Relaxed structures from a DFT study of Y in place of Hf paired with a vacancy of O at the 180° domain wall on (010) in polar orthorhombic (Pca21) HfO2

They can include metastable forms and reference structures, such as a clean host or a free molecule. Learned potentials proposed many of the starting structures, and made any amorphous part.

The defect with the wall at one place (Hf55O111Y, charge +1), relaxed in r2SCAN+rVV10:
167
Lattice="5.0433 5.2312 0 -5.0433 5.2312 0 0.0001 0.0002 35.0619" pbc="T T T"
O -1.199 1.366 0.23
O -3.722 6.478 0.231
O 1.322 6.478 0.231
O -1.199 6.597 0.23
Hf 0.095 2.795 1.145
Hf -2.427 5.051 1.146
Hf 2.616 5.051 1.146
Hf 0.095 8.026 1.145
O -3.08 3.283 2.104
O 1.963 3.283 2.104
O -0.558 4.566 2.104
O -0.558 9.797 2.104
O -0.552 1.956 2.882
O -3.073 5.895 2.883
O 1.97 5.895 2.883
O -0.553 7.187 2.883
Hf 0.096 0.181 3.821
Hf 0.096 5.413 3.822
Hf -2.425 7.672 3.822
Hf 2.618 7.672 3.823
O -1.179 3.861 4.783
O -3.701 3.995 4.782
O 1.343 3.996 4.782
O -1.18 9.091 4.781
O -1.171 1.238 5.207
O -1.17 6.469 5.209
O -3.693 6.618 5.208
O 1.351 6.618 5.207
Hf 0.079 2.792 6.135
Hf -2.443 5.066 6.137
Hf 2.6 5.066 6.134
Hf 0.079 8.024 6.134
O -3.133 3.312 7.13
O 1.912 3.312 7.13
O -0.61 4.548 7.132
O -0.61 9.781 7.126
O -0.602 1.946 7.863
O -3.12 5.914 7.867
O 1.915 5.921 7.862
O -0.602 7.181 7.868
Hf 0.07 0.178 8.811
Hf 0.072 5.419 8.809
Hf -2.45 7.686 8.814
Hf 2.593 7.677 8.81
O -1.204 3.858 9.802
O -3.729 4 9.798
O 1.317 4.022 9.789
O -1.209 9.089 9.795
O 1.332 1.398 10.2
O -1.184 6.463 10.217
O 3.854 6.462 10.193
O 1.337 6.635 10.216
Hf 0.059 2.792 11.12
Hf -2.463 5.062 11.122
Hf 2.572 5.085 11.142
Hf 0.054 8.021 11.144
O 1.879 3.328 12.12
O -0.665 9.771 12.132
O -3.185 3.338 12.177
O -0.666 4.532 12.194
O -0.655 1.952 12.817
O -3.142 5.939 12.831
O 1.873 5.936 12.906
O -0.601 7.173 12.893
Hf 0.092 0.182 13.761
Hf 0.056 5.396 13.838
Hf -2.475 7.683 13.781
Hf 2.594 7.693 13.837
O 1.343 3.968 14.781
O -1.2 9.087 14.82
O -3.729 4.033 14.869
O -1.198 3.823 14.978
O 1.25 1.478 15.119
O 3.848 6.396 15.063
O -1.259 6.402 15.194
O 1.333 6.656 15.336
Hf 2.622 5.055 16.039
Hf -2.559 5.12 16.214
Hf -0.041 7.982 16.2
Hf 0.033 2.752 16.257
O 1.116 4.273 17.269
O 3.695 3.982 17.396
O 1.341 8.857 17.418
O -1.26 1.564 17.511
O -1.319 4.223 17.579
O -3.409 6.563 17.558
O -0.596 6.796 17.764
Y -4.918 5.313 18.796
Hf -2.302 2.724 18.881
Hf 0.124 5.188 18.877
Hf -2.199 7.666 18.943
O 1.586 4.035 19.848
O 1.392 6.66 19.815
O -0.95 3.779 19.966
O -3.478 4.087 19.979
O -0.977 8.935 19.989
O -1.081 6.396 20.22
O -3.543 6.658 20.23
O -1.139 1.302 20.252
Hf 0.265 2.719 21.305
Hf 2.83 5.032 21.254
Hf -2.297 5.096 21.328
Hf 0.315 7.946 21.255
O -2.955 3.264 22.217
O 2.067 3.289 22.232
O -0.454 4.532 22.219
O -0.427 9.76 22.215
O 1.971 5.949 22.843
O -0.526 7.142 22.921
O -0.497 1.904 22.978
O -3.046 5.909 22.983
Hf 0.163 5.397 23.933
Hf -4.88 5.387 23.97
Hf -2.355 7.668 23.958
Hf 2.694 7.653 23.954
O 1.38 3.86 24.85
O -1.143 3.971 24.85
O -3.661 3.844 24.854
O -1.143 9.2 24.856
O -1.116 1.229 25.314
O -1.107 6.468 25.298
O -3.634 6.59 25.319
O 1.416 6.577 25.278
Hf 0.106 2.79 26.245
Hf -2.413 5.039 26.246
Hf 0.11 8.011 26.244
Hf 2.625 5.035 26.254
O -1.776 3.264 27.182
O -4.299 4.559 27.18
O 0.746 4.56 27.184
O -1.772 8.493 27.182
O 0.734 1.937 27.962
O -1.782 5.893 27.958
O 3.257 5.89 27.965
O 0.746 7.16 27.952
Hf 0.076 0.166 28.923
Hf 0.076 5.397 28.927
Hf -2.448 7.663 28.925
Hf 2.599 7.663 28.926
O 1.331 3.849 29.854
O -1.191 3.983 29.854
O 1.331 9.079 29.852
O -1.191 9.213 29.853
O -1.185 1.364 30.291
O -3.708 6.467 30.289
O 1.335 6.469 30.288
O -1.186 6.596 30.288
Hf 0.062 2.788 31.234
Hf -2.46 5.046 31.235
Hf 2.584 5.047 31.234
Hf 0.062 8.02 31.234
O -1.814 3.272 32.181
O -4.336 4.564 32.18
O 0.707 4.564 32.18
O -1.814 8.504 32.18
O 0.708 1.947 32.962
O -1.814 5.891 32.962
O 3.229 5.891 32.963
O 0.708 7.179 32.962
Hf 0.057 0.177 33.911
Hf 0.058 5.409 33.911
Hf -2.464 7.664 33.912
Hf 2.579 7.664 33.912
O -1.171 3.863 34.834
O -3.692 3.98 34.833
O 1.351 3.98 34.833
O -1.171 9.094 34.834
